Relaxed point defects in Li5TaMo5Se8 (P1)

Each is one defect in a periodic cell, named by the atoms that it adds and removes. Nearby atoms may have rearranged, and its site needn't be the most stable one. Unless it was free, the lattice is the bulk crystal's, which may come from another functional.

One Se vacancy (Li20Mo20Se31Ta4), relaxed in r2SCANh:
75
Lattice="5.8559 6.6068 7.1076 -6.8851 -7.4793 6.8403 7.1943 -7.589 6.9028" pbc="T T T"
Se 1.243 1.326 1.685
Se 0.925 -2.333 2.621
Mo -1.67 -3.159 3.102
Li -0.162 -0.275 3.549
Mo 3.106 -2.128 4.074
Se 2.141 0.419 5.066
Mo 4.091 -4.267 5.246
Mo -2.925 -4.195 5.173
Se -1.665 -1.89 5.349
Mo 3.379 2.873 5.334
Se 1.859 -3.166 6.13
Li 4.384 0.192 6.246
Li 0.253 -4.986 6.659
Li -4.396 -7.91 7.257
Li 5.7 4.124 7.295
Li 2.491 -8.076 7.385
Li 1.853 -0.925 7.363
Li -1.289 -2.58 7.678
Li 5.699 -2.568 7.715
Se 4.886 -4.988 7.837
Se -2.111 -4.944 7.806
Se 4.249 2.171 7.903
Se 1.337 -6.193 8.561
Se 0.717 0.902 8.646
Ta 2.592 -3.835 8.717
Se 7.748 0.818 8.741
Se 4.58 -8.558 8.823
Se -2.486 -8.512 8.883
Se 3.826 -1.445 9.001
Se 1.074 -9.84 9.52
Se 7.42 -2.82 9.612
Se 0.361 -2.714 9.689
Mo 3.589 -5.994 9.881
Mo -3.411 -5.948 9.891
Mo -1.512 -10.73 10.035
Mo 2.964 1.113 9.975
Mo 4.82 -3.665 10.139
Li -0.176 -7.753 10.253
Mo -2.24 -3.581 10.261
Mo 8.389 -4.962 10.824
Mo 1.342 -4.881 10.8
Li 6.515 -0.801 10.77
Mo 3.278 -9.638 10.918
Mo 7.746 2.14 10.949
Mo 2.575 -2.54 11.049
Mo 9.67 -2.643 11.114
Se 5.766 -5.833 11.332
Se -1.258 -5.747 11.383
Se 5.152 1.27 11.416
Se 2.326 -7.069 11.951
Se 1.677 0.047 12.052
Se 8.766 -0.047 12.148
Se -1.532 -9.43 12.246
Mo 3.556 -4.696 12.196
Se 4.832 -2.397 12.372
Se 2.069 -10.681 12.994
Se 1.295 -3.569 13.111
Se 8.346 -3.647 13.119
Li 3.915 -0.238 13.134
Li 4.477 -7.444 13.192
Li 0.433 -5.944 13.293
Li 10.991 -0.596 13.283
Li 0.429 -12.471 13.587
Li 6.827 -5.547 13.62
Li 1.873 -8.684 14.586
Li 5.289 -3.05 14.666
Se 4.406 -5.43 14.819
Ta 2.815 -11.4 15.607
Ta 2.122 -4.308 15.701
Ta 9.152 -4.331 15.699
Se 4.05 -8.982 15.922
Mo 3.122 -6.45 16.895
Li 6.372 -8.12 17.049
Mo 7.907 -5.382 17.804
Se 5.297 -6.314 18.393
